Relaxed structures from a DFT study of these cases:
- an O vacancy with added S near the interface of amorphous Al2O3 on amorphous InGaZnO4
- an O vacancy near the interface of amorphous Al2O3 on amorphous InGaZnO4

They can include metastable forms and reference structures, such as a clean host or a free molecule. Learned potentials proposed many of the starting structures, and made any amorphous part.

A periodic cell (Al52Ga20In20O157SZn20, charge +1, net moment 1 μB), relaxed in r2SCAN:
270
Lattice="11 0 0 0 11 0 0 0 25.6374" pbc="T T T"
Ga 8.298 3.741 0.345
O 7.601 9.493 0.252
O 0.294 9.931 0.268
In 2.579 3.955 0.53
Zn 6.951 0.257 0.704
Zn 3.578 0.536 0.71
O 5.723 7.186 0.683
Ga 5.706 5.3 1.108
O 8.997 5.315 1.093
In 3.593 7.513 1.106
O 1.408 7.727 1.15
In 9.433 9.101 1.103
O 5.884 3.228 1.202
In 10.971 6.145 1.181
O 3.853 5.389 1.346
O 3.112 2.203 1.649
O 9.08 2.644 1.632
O 3.379 9.796 1.6
Zn 10.98 2.893 1.671
O 0.423 0.977 1.781
Zn 1.503 9.654 1.858
O 0.949 4.462 2.177
O 5.832 0.285 2.351
O 9.673 7.522 2.545
O 8.831 10.585 2.534
Ga 5.827 2.106 2.596
O 6.422 5.543 2.888
Zn 8.473 5.792 2.955
Ga 10.409 0.296 3.147
O 4.346 7.692 3.105
Ga 2.877 2.011 3.443
Zn 8.877 2.833 3.545
O 0.434 9.708 3.502
In 4.335 9.872 3.491
O 1.104 6.697 3.692
O 7.172 2.068 3.865
O 4.622 2.679 3.905
Zn 5.009 4.689 3.994
Ga 1.358 4.853 3.972
Ga 10.782 7.95 3.97
O 2.954 0.344 4.153
O 9.372 4.53 4.243
In 7.456 10.918 4.223
O 1.647 2.982 4.345
Zn 2.92 7.104 4.29
In 6.089 7.324 4.303
O 10.108 1.441 4.548
O 6.091 9.389 4.466
O 3.223 5.168 4.575
O 7.976 6.893 5.021
Zn 1.652 10.16 5.014
O 3.017 8.821 5.137
Ga 5.744 2.393 5.516
Zn 0.132 2.886 5.641
O 6.188 4.213 5.554
O 8.826 10.077 5.596
O 10.713 8.087 5.762
O 0.846 4.861 5.881
O 6.645 0.894 6.009
In 8.316 4.978 5.953
O 5.086 6.783 6.107
In 2.795 4.023 6.37
O 4.144 2.308 6.566
In 8.734 8.226 6.642
In 9.835 0.495 6.689
Zn 0.321 6.491 6.726
O 0.908 10.72 6.715
In 3.938 8.26 6.943
Zn 2.76 0.874 7.059
O 9.728 2.608 7.056
O 1.511 2.498 7.153
Zn 5.666 5.338 7.332
O 4.199 10.354 7.33
O 9.439 6.237 7.373
O 1.816 7.602 7.571
In 6.393 10.798 7.728
O 7.445 4.403 7.78
O 7.023 8.775 7.783
Ga 0.857 9.208 7.808
O 3.995 4.486 8.043
O 8.446 0.375 8.322
O 10.142 8.886 8.41
In 8.07 2.529 8.507
Ga 4.375 2.668 8.521
O 6.047 1.868 8.62
In 0.249 3.046 8.746
Zn 8.534 5.497 8.995
O 3.311 1.129 9.068
O 4.209 8.271 9.066
O 5.921 6.062 9.214
Ga 3.866 10.163 9.228
O 10.937 1.057 9.345
O 1.942 9.704 9.302
O 9.471 3.836 9.633
Zn 2.221 7.551 9.555
In 6.319 8.105 9.629
O 5.658 10.388 9.886
Zn 1.625 0.504 9.985
O 1.655 3.888 10.011
Ga 9.968 7.876 9.969
Ga 4.639 5.242 10.225
O 8.295 7.042 10.165
In 9.369 0.146 10.322
O 0.443 6.868 10.316
O 4.51 3.372 10.368
Zn 6.021 1.357 10.534
O 7.955 1.698 10.599
O 3.154 6.337 10.733
Ga 2.859 3.003 11.176
O 9.719 9.296 11.162
O 2.191 1.364 11.6
In 9.172 3.016 11.65
In 1.155 5.298 11.587
O 3.397 9.31 11.725
O 5.397 5.846 11.937
Zn 7.459 6.295 11.9
Ga 4.212 7.452 11.9
O 5.913 8.381 11.902
O 5.191 1.192 12.23
Zn 5.048 10.275 12.192
O 10.104 0.964 12.323
O 0.031 3.508 12.324
O 8.184 4.641 12.444
O 2.771 4.171 12.585
Ga 0.889 1.26 12.848
Ga 9.82 8.793 12.93
O 8.275 7.692 13.176
Ga 2.306 9.115 13.229
O 0.597 8.215 13.259
Zn 4.353 4.847 13.376
O 3.294 7.363 13.463
Ga 5.968 1.999 13.636
O 7.833 2.194 13.632
O 0.399 5.591 13.556
Ga 6.661 8.375 13.735
O 1.498 10.75 13.772
O 5.882 3.801 13.973
Al 7.731 4.066 14.048
O 6.126 10.11 13.989
Al 0.013 3.954 14.113
O 9.569 9.928 14.3
O 0.524 2.179 14.41
In 9.479 1.122 14.494
Al 0.632 6.972 14.539
O 9.37 3.772 14.905
O 7.431 5.564 15.052
O 3.026 9.233 15.073
O 5.699 7.586 15.224
O 5.324 1.438 15.337
O 4.098 5.666 15.302
Al 3.601 7.503 15.286
O 10.2 7.313 15.483
Al 1.831 10.454 15.528
O 1.944 6.734 15.639
Al 5.974 10.828 15.576
O 3.033 3.334 15.775
Al 5.785 5.699 15.82
O 0.704 4.236 15.875
Al 8.699 6.478 15.937
Al 9.716 9.083 15.876
Al 2.438 5.012 16.013
Al 1.321 2.477 16.127
S 8.141 0.042 16.278
O 2.181 0.959 16.301
O 8.148 8.166 16.273
O 0.366 9.728 16.332
Al 4.577 2.743 16.387
O 10.563 1.955 16.722
Al 9.723 3.564 16.737
O 5.716 4.096 16.756
O 5.456 9.714 16.806
Al 6.5 8.197 16.929
O 8.942 5.216 17.191
O 3.881 7.656 17.265
O 8.034 2.901 17.363
O 6.572 6.365 17.417
Al 7.229 4.454 17.631
O 2.422 5.227 17.799
O 2.687 10.17 17.767
O 4.282 1.905 17.904
Al 4.124 9.286 17.871
Al 0.912 9.637 18.047
Al 2.61 1.042 18.147
Al 7.894 1.318 18.062
O 1.584 2.624 18.09
Al 2.659 6.884 18.307
O 10.361 3.636 18.54
O 1.298 7.97 18.497
O 6.453 0.571 18.712
Al 10.898 1.855 18.651
Al 1.18 4.309 18.728
O 6.75 8.52 18.705
O 10.175 9.178 18.671
O 0.837 0.247 18.852
O 9.309 0.996 19.021
O 0.165 5.792 19.126
Al 7.192 6.817 19.175
Al 9.446 5.084 19.295
Al 10.664 7.519 19.278
O 7.473 4.8 19.363
O 8.946 6.87 19.375
Al 5.069 1.546 19.492
O 4.544 9.358 19.65
Al 9.479 10.392 19.739
Al 6.37 9.978 19.813
O 3.312 0.931 19.911
O 3.424 6.767 19.914
O 1.943 4.237 20.38
O 5.924 6.416 20.367
O 0.482 1.968 20.475
O 5.974 2.831 20.464
O 7.976 10.195 20.547
Al 0.981 0.242 20.743
Al 4.823 7.791 20.746
Al 6.14 4.655 20.816
O 5.532 0.377 20.912
O 2.081 9.794 20.889
O 9.732 4.694 21.013
O 0.109 7.534 21.039
Al 3.765 10.527 20.967
Al 2.966 5.511 21.053
O 10.459 10.397 21.153
Al 1.351 3.005 21.526
O 6.187 8.796 21.471
O 4.375 4.615 21.668
Al 6.573 1.666 21.843
Al 1.702 8.252 21.834
Al 0.027 5.741 21.863
O 3.608 8.208 22.041
O 1.775 6.337 22.095
Al 7.582 9.621 22.17
O 8.243 2.335 22.27
O 7.168 4.872 22.329
Al 8.814 4.157 22.431
O 2.733 2.468 22.546
O 1.016 0.518 22.567
O 0.505 4.027 22.665
O 3.867 10.922 22.795
Al 10.618 10.282 22.929
O 6.977 0.11 23.031
Al 4.16 3.412 22.961
O 9.062 9.089 23.016
O 9.795 5.975 23.13
O 5.618 2.431 23.151
O 0.779 8.892 23.308
Al 2.489 0.87 23.353
O 5.019 6.425 23.646
Al 4.166 7.907 23.672
Al 6.581 5.771 23.753
Al 9.278 7.486 23.811
Al 5.35 10.826 23.776
Al 8.703 1.718 23.892
O 10.003 0.541 24.22
O 9.324 3.541 24.195
O 7.58 7.179 24.223
O 5.378 9.121 24.28
Al 0.108 3.949 24.354
O 4.077 3.504 24.725
O 2.834 8.048 24.78
O 2.161 0.546 25.009
Al 5.723 2.658 25.05
O 6.71 4.609 25.121
Al 1.056 8.411 25.05
O 5.206 0.824 25.245
O 7.512 1.959 25.2
O 1.014 5.167 25.222
Al 6.578 8.236 25.248
O 10.279 7.688 25.262
O 0.582 2.589 25.368
Al 0.459 0.761 25.55

A periodic cell (Al52Ga20In20O157SZn20, charge +1, net moment 1 μB), relaxed in r2SCAN:
270
Lattice="11 0 0 0 11 0 0 0 25.6374" pbc="T T T"
O 7.584 9.48 0.238
Ga 8.289 3.74 0.332
O 0.276 9.912 0.257
In 2.573 3.943 0.516
O 5.698 7.179 0.649
Zn 6.94 0.246 0.696
Zn 3.557 0.528 0.69
Ga 5.696 5.297 1.088
O 8.974 5.319 1.087
In 3.578 7.509 1.101
O 1.392 7.713 1.144
In 9.416 9.086 1.086
O 5.871 3.223 1.187
In 10.953 6.135 1.172
O 3.843 5.379 1.337
O 3.093 2.191 1.646
O 9.07 2.65 1.629
O 3.347 9.803 1.608
Zn 10.974 2.883 1.659
O 0.402 0.962 1.766
Zn 1.471 9.636 1.855
O 0.929 4.461 2.18
O 5.817 0.278 2.349
O 9.65 7.523 2.546
O 8.802 10.578 2.519
Ga 5.801 2.103 2.58
O 6.405 5.559 2.87
Zn 8.451 5.794 2.944
Ga 10.377 0.296 3.13
O 4.322 7.699 3.102
Ga 2.856 2.013 3.443
Zn 8.853 2.85 3.537
O 0.404 9.711 3.504
In 4.294 9.88 3.496
O 1.069 6.704 3.709
O 7.151 2.071 3.846
O 4.603 2.682 3.893
Zn 4.991 4.697 3.972
Ga 1.335 4.859 3.972
Ga 10.744 7.958 3.982
O 2.925 0.357 4.186
O 9.346 4.542 4.25
In 7.416 10.919 4.2
O 1.63 2.99 4.349
Zn 2.891 7.111 4.28
In 6.063 7.334 4.304
O 10.088 1.443 4.537
O 6.044 9.402 4.485
O 3.204 5.176 4.567
O 7.949 6.917 5.03
Zn 1.605 10.167 5.027
O 2.973 8.826 5.135
Ga 5.744 2.418 5.499
O 6.174 4.234 5.529
Zn 0.12 2.899 5.644
O 8.776 10.071 5.585
O 10.687 8.114 5.78
O 0.833 4.874 5.89
O 6.661 0.93 6.011
In 8.278 4.998 5.953
O 5.062 6.804 6.112
In 2.786 4.039 6.368
In 9.783 0.512 6.637
O 4.145 2.329 6.562
Zn 0.297 6.505 6.728
In 8.706 8.235 6.658
O 0.856 10.734 6.73
In 3.899 8.275 6.934
Zn 2.752 0.899 7.032
O 9.727 2.611 7.061
O 1.502 2.51 7.159
Zn 5.645 5.359 7.338
O 4.194 10.377 7.307
O 9.414 6.265 7.378
O 1.772 7.627 7.595
In 6.385 10.825 7.718
O 7.426 4.418 7.785
O 7.01 8.809 7.803
Ga 0.809 9.23 7.836
O 3.98 4.501 8.048
O 8.443 0.396 8.322
In 8.066 2.553 8.505
Ga 4.367 2.685 8.515
O 10.115 8.935 8.514
O 6.042 1.88 8.631
In 0.236 3.065 8.749
Zn 8.512 5.534 9.001
O 3.297 1.151 9.054
O 4.183 8.298 9.05
O 5.919 6.078 9.241
Ga 3.848 10.195 9.192
O 1.932 9.739 9.301
O 10.918 1.124 9.472
O 9.451 3.861 9.63
Zn 2.211 7.592 9.572
In 6.284 8.117 9.626
O 5.614 10.409 9.918
Zn 1.623 0.529 9.992
O 1.64 3.907 10.018
Ga 9.953 7.929 10.085
Ga 4.632 5.251 10.232
O 8.286 7.079 10.2
In 9.346 0.131 10.318
O 4.496 3.383 10.371
O 0.447 6.945 10.407
Zn 6.015 1.397 10.54
O 7.964 1.693 10.619
O 3.139 6.345 10.727
Ga 2.841 3.018 11.178
O 9.691 9.349 11.306
O 2.199 1.368 11.615
In 9.157 3.042 11.646
In 1.149 5.325 11.596
O 3.352 9.282 11.742
Zn 7.428 6.333 11.896
Ga 4.176 7.439 11.916
O 5.888 8.352 11.875
O 5.362 5.845 11.968
Zn 4.992 10.301 12.105
O 5.173 1.227 12.225
O 10.981 3.596 12.315
O 8.168 4.687 12.433
O 10.119 0.959 12.491
O 2.743 4.177 12.592
Ga 0.933 1.226 12.892
Ga 9.75 8.907 13.113
O 8.254 7.774 13.255
Ga 2.301 9.1 13.27
Zn 4.322 4.842 13.387
O 0.513 8.302 13.435
O 3.242 7.351 13.485
Ga 5.956 2.035 13.626
O 7.812 2.242 13.604
O 0.458 5.637 13.612
Ga 6.585 8.372 13.706
O 1.55 10.746 13.828
O 5.986 10.086 13.913
O 5.872 3.834 14.007
Al 7.73 4.089 14.027
Al 0.065 3.992 14.1
O 0.699 2.288 14.374
In 9.543 1.334 14.584
Al 0.616 6.991 14.646
O 9.605 9.952 14.664
O 9.406 3.714 14.873
O 7.466 5.568 15.05
O 3.143 9.253 15.083
O 5.709 7.576 15.221
O 5.237 1.435 15.294
O 4.105 5.669 15.317
Al 3.625 7.495 15.311
Al 5.745 10.777 15.482
Al 1.93 10.442 15.57
O 1.964 6.761 15.706
O 10.223 7.242 15.676
O 3.034 3.361 15.783
Al 5.805 5.66 15.802
S 7.974 0.076 16.043
O 0.68 4.245 15.95
Al 8.655 6.48 16.039
Al 1.375 2.483 16.106
Al 2.447 5.032 16.051
Al 9.853 8.966 16.233
O 2.242 0.968 16.305
Al 4.566 2.741 16.388
O 8.173 8.196 16.372
O 0.529 9.648 16.363
O 10.566 1.899 16.608
Al 9.789 3.557 16.722
O 5.729 4.067 16.747
O 5.454 9.697 16.8
Al 6.496 8.182 16.929
O 8.921 5.133 17.19
O 8.043 2.811 17.304
O 3.917 7.626 17.297
O 6.61 6.343 17.378
Al 7.241 4.365 17.626
O 2.489 5.19 17.829
O 2.763 10.173 17.759
O 4.306 1.907 17.91
Al 4.167 9.246 17.91
Al 7.905 1.243 18.018
O 1.571 2.593 18.07
Al 1.038 9.6 18.071
Al 2.646 1.04 18.154
Al 2.701 6.844 18.349
O 10.333 3.536 18.526
O 10.152 9.108 18.451
Al 10.91 1.801 18.642
O 1.363 7.957 18.567
O 6.471 0.51 18.669
Al 1.164 4.299 18.692
O 6.71 8.48 18.703
O 0.862 0.203 18.833
O 9.338 0.865 18.9
O 0.125 5.755 18.895
Al 9.457 5.059 19.233
Al 7.191 6.775 19.161
O 7.469 4.75 19.341
O 8.937 6.848 19.317
Al 10.695 7.441 19.267
Al 5.091 1.51 19.492
O 4.546 9.319 19.673
Al 9.492 10.278 19.662
Al 6.37 9.922 19.829
O 3.34 0.897 19.904
O 3.441 6.723 19.957
O 0.471 1.921 20.45
O 6.002 2.79 20.449
O 1.88 4.243 20.373
O 5.937 6.378 20.362
O 7.999 10.129 20.505
Al 0.973 0.201 20.728
Al 6.149 4.616 20.811
Al 4.832 7.742 20.778
O 5.569 0.34 20.884
O 2.068 9.761 20.855
O 9.767 4.723 20.956
O 0.103 7.488 20.997
Al 3.752 10.47 20.969
Al 2.947 5.473 21.094
O 10.461 10.332 21.083
Al 1.297 2.995 21.508
O 6.206 8.762 21.466
O 4.377 4.557 21.645
Al 6.602 1.65 21.84
Al 0.048 5.794 21.831
Al 1.658 8.179 21.789
O 3.605 8.239 22.028
O 1.812 6.286 22.174
Al 7.595 9.601 22.154
O 8.27 2.335 22.261
O 7.19 4.851 22.312
Al 8.878 4.197 22.411
O 0.996 0.474 22.538
O 2.69 2.457 22.526
O 0.422 3.975 22.652
O 3.866 10.933 22.771
Al 4.142 3.367 22.942
Al 10.609 10.239 22.888
O 6.979 0.091 23.005
O 9.065 9.075 23.005
O 5.611 2.397 23.134
O 9.78 5.946 23.103
Al 2.464 0.85 23.327
O 0.77 8.86 23.289
O 5.024 6.431 23.579
Al 6.579 5.758 23.722
Al 4.146 7.901 23.657
Al 9.276 7.463 23.79
Al 5.348 10.825 23.758
Al 8.719 1.73 23.888
O 10.003 0.527 24.196
O 9.313 3.541 24.217
O 7.575 7.168 24.204
O 5.366 9.118 24.259
Al 0.101 3.931 24.353
O 4.065 3.477 24.705
O 2.831 8.044 24.784
O 2.144 0.525 24.984
Al 5.719 2.646 25.035
Al 1.047 8.393 25.031
O 6.691 4.602 25.102
O 5.198 0.811 25.237
O 7.506 1.946 25.186
O 1.004 5.148 25.22
O 10.269 7.665 25.247
Al 6.565 8.226 25.22
O 0.579 2.571 25.364
Al 0.442 0.741 25.53

A periodic cell (Al52Ga20In20O157SZn20, charge +2), relaxed in r2SCAN:
270
Lattice="11 0 0 0 11 0 0 0 25.6374" pbc="T T T"
Ga 8.287 3.739 0.317
O 7.585 9.483 0.264
O 0.286 9.922 0.273
In 2.578 3.953 0.527
Zn 6.931 0.243 0.703
Zn 3.564 0.535 0.708
O 5.715 7.181 0.689
Ga 5.699 5.293 1.108
O 8.986 5.303 1.102
In 3.586 7.509 1.103
In 9.424 9.097 1.096
O 5.876 3.228 1.205
In 10.966 6.142 1.175
O 1.403 7.721 1.157
O 3.847 5.384 1.362
O 9.086 2.69 1.645
O 3.374 9.799 1.615
O 3.104 2.2 1.658
Zn 10.996 2.887 1.668
O 0.408 0.972 1.78
Zn 1.496 9.646 1.855
O 0.935 4.468 2.19
O 5.843 0.287 2.377
O 9.665 7.517 2.546
O 8.823 10.59 2.531
Ga 5.826 2.112 2.601
O 6.415 5.541 2.896
Zn 8.465 5.796 2.958
Ga 10.402 0.289 3.149
O 4.341 7.688 3.111
Ga 2.873 2.011 3.451
O 0.429 9.706 3.506
In 4.333 9.877 3.496
Zn 8.88 2.829 3.558
O 1.098 6.7 3.715
O 7.167 2.089 3.879
O 4.619 2.687 3.911
Zn 4.993 4.693 3.986
Ga 1.346 4.854 3.981
Ga 10.769 7.952 3.971
O 2.961 0.351 4.181
O 9.373 4.534 4.239
In 7.44 10.918 4.212
Zn 2.913 7.105 4.283
In 6.086 7.322 4.307
O 1.648 2.986 4.357
O 10.108 1.442 4.548
O 6.081 9.383 4.48
O 3.214 5.174 4.584
O 7.972 6.889 5.027
Zn 1.648 10.159 5.012
O 3.011 8.816 5.134
Ga 5.734 2.392 5.517
Zn 0.136 2.878 5.647
O 6.173 4.222 5.572
O 8.816 10.077 5.585
O 10.697 8.087 5.767
O 0.839 4.862 5.894
O 6.628 0.889 6.004
In 8.331 4.979 5.951
O 5.081 6.779 6.116
In 2.788 4.029 6.38
O 4.138 2.317 6.576
In 8.721 8.232 6.641
In 9.825 0.496 6.676
Zn 0.316 6.496 6.728
O 0.899 10.722 6.711
In 3.927 8.255 6.946
Zn 2.752 0.872 7.053
O 9.719 2.614 7.052
O 1.508 2.5 7.162
Zn 5.672 5.329 7.319
O 4.184 10.346 7.331
O 9.434 6.235 7.379
O 1.806 7.609 7.571
In 6.382 10.79 7.719
O 7.443 4.404 7.776
O 7.011 8.768 7.781
Ga 0.844 9.214 7.808
O 3.998 4.491 8.06
O 8.438 0.369 8.309
O 10.129 8.889 8.409
In 8.063 2.517 8.505
Ga 4.367 2.656 8.527
O 6.042 1.864 8.622
In 0.238 3.046 8.746
Zn 8.525 5.494 8.995
O 3.3 1.119 9.068
O 4.195 8.265 9.075
O 5.908 6.059 9.191
Ga 3.853 10.162 9.232
O 10.929 1.057 9.34
O 1.928 9.701 9.307
O 9.454 3.833 9.632
Zn 2.204 7.56 9.557
In 6.312 8.109 9.633
O 5.652 10.377 9.873
Zn 1.614 0.505 9.99
O 1.636 3.892 10.017
Ga 9.954 7.873 9.964
Ga 4.601 5.232 10.178
O 8.281 7.035 10.161
In 9.364 0.129 10.305
O 0.43 6.864 10.307
O 4.49 3.364 10.367
Zn 6.02 1.335 10.532
O 7.952 1.683 10.591
O 3.135 6.335 10.721
Ga 2.841 3.003 11.176
O 9.707 9.286 11.16
O 2.179 1.365 11.607
In 9.163 3.002 11.645
In 1.133 5.303 11.589
O 3.389 9.306 11.725
O 5.388 5.831 11.898
Zn 7.451 6.288 11.901
Ga 4.203 7.45 11.886
O 5.905 8.37 11.899
O 5.181 1.181 12.223
Zn 5.034 10.265 12.214
O 10.102 0.949 12.306
O 0.022 3.496 12.332
O 8.189 4.637 12.439
O 2.767 4.188 12.577
Ga 0.886 1.234 12.861
Ga 9.813 8.773 12.927
O 8.265 7.681 13.166
Ga 2.298 9.102 13.233
O 0.591 8.2 13.255
Zn 4.353 4.862 13.364
O 3.298 7.345 13.453
Ga 5.95 2.001 13.625
O 7.817 2.191 13.608
O 0.369 5.582 13.551
Ga 6.66 8.368 13.743
O 1.495 10.735 13.783
O 5.877 3.806 13.945
Al 7.725 4.068 14.045
O 6.133 10.108 13.988
Al 10.99 3.945 14.122
O 9.556 9.91 14.296
In 9.445 1.086 14.438
O 0.482 2.155 14.417
Al 0.616 6.96 14.542
O 9.35 3.756 14.911
O 7.422 5.567 15.041
O 3.029 9.22 15.062
O 5.69 7.582 15.22
O 5.322 1.44 15.329
O 4.098 5.656 15.291
Al 3.601 7.493 15.283
O 10.186 7.305 15.485
Al 1.838 10.439 15.547
O 1.942 6.723 15.624
Al 5.973 10.831 15.575
O 3.028 3.328 15.766
Al 5.781 5.697 15.82
O 0.703 4.229 15.859
Al 8.682 6.478 15.946
Al 9.714 9.075 15.882
Al 2.438 5.008 16.008
Al 1.32 2.477 16.128
S 8.151 0.054 16.282
O 2.175 0.96 16.296
O 8.133 8.173 16.267
O 0.362 9.719 16.333
Al 4.568 2.735 16.391
O 10.57 1.965 16.748
Al 9.696 3.557 16.742
O 5.712 4.088 16.744
O 5.454 9.715 16.8
Al 6.489 8.193 16.932
O 8.924 5.205 17.188
O 3.881 7.649 17.262
O 8.021 2.891 17.371
O 6.568 6.36 17.411
Al 7.213 4.447 17.639
O 2.68 10.162 17.737
O 2.43 5.221 17.791
O 4.274 1.898 17.906
Al 4.119 9.281 17.869
Al 7.888 1.315 18.084
O 1.579 2.624 18.091
Al 0.904 9.626 18.054
Al 2.601 1.032 18.151
Al 2.662 6.876 18.316
O 10.343 3.62 18.54
O 1.307 7.967 18.509
O 6.443 0.561 18.711
Al 10.898 1.848 18.684
Al 1.18 4.316 18.724
O 6.737 8.515 18.704
O 10.175 9.17 18.672
O 0.843 0.244 18.852
O 9.309 0.984 19.027
O 0.148 5.782 19.063
Al 7.185 6.816 19.181
Al 9.438 5.091 19.283
Al 10.668 7.511 19.302
O 7.464 4.795 19.365
O 8.937 6.869 19.365
Al 5.058 1.536 19.5
O 4.533 9.351 19.647
Al 9.473 10.376 19.744
Al 6.359 9.969 19.821
O 3.308 0.914 19.91
O 3.42 6.755 19.923
O 1.932 4.245 20.384
O 5.92 6.412 20.372
O 0.484 1.961 20.481
O 5.969 2.824 20.465
O 7.967 10.188 20.546
Al 4.815 7.785 20.747
Al 0.977 0.231 20.752
Al 6.138 4.65 20.82
O 5.528 0.37 20.917
O 2.067 9.782 20.89
O 9.739 4.716 21
O 0.1 7.512 21.043
Al 3.752 10.507 20.974
Al 2.96 5.509 21.08
O 10.447 10.405 21.157
Al 1.341 3.012 21.53
O 6.18 8.793 21.472
O 4.379 4.612 21.679
Al 6.574 1.667 21.843
Al 1.672 8.219 21.821
Al 0.041 5.775 21.86
O 3.604 8.216 22.037
O 1.8 6.315 22.149
Al 7.577 9.619 22.172
O 8.245 2.342 22.272
O 7.173 4.87 22.33
Al 8.834 4.175 22.432
O 1.01 0.508 22.575
O 2.721 2.47 22.551
O 0.469 4.012 22.663
O 3.861 10.923 22.799
Al 10.611 10.271 22.929
O 6.98 0.113 23.037
Al 4.154 3.404 22.964
O 9.052 9.088 23.024
O 9.785 5.961 23.129
O 5.613 2.42 23.158
O 0.768 8.881 23.312
Al 2.482 0.867 23.354
Al 6.579 5.768 23.748
O 5.017 6.434 23.664
Al 4.153 7.915 23.668
Al 9.275 7.481 23.804
Al 5.347 10.828 23.774
Al 8.693 1.708 23.887
O 9.996 0.536 24.227
O 9.316 3.539 24.212
O 7.579 7.171 24.229
O 5.373 9.123 24.28
Al 0.104 3.941 24.355
O 4.074 3.498 24.73
O 2.832 8.055 24.79
O 2.153 0.54 25.012
Al 1.052 8.405 25.047
Al 5.716 2.65 25.052
O 6.701 4.609 25.122
O 7.512 1.958 25.211
O 1.009 5.156 25.229
Al 6.568 8.228 25.243
O 5.204 0.817 25.256
O 10.272 7.675 25.264
O 0.58 2.583 25.373
Al 0.448 0.753 25.542
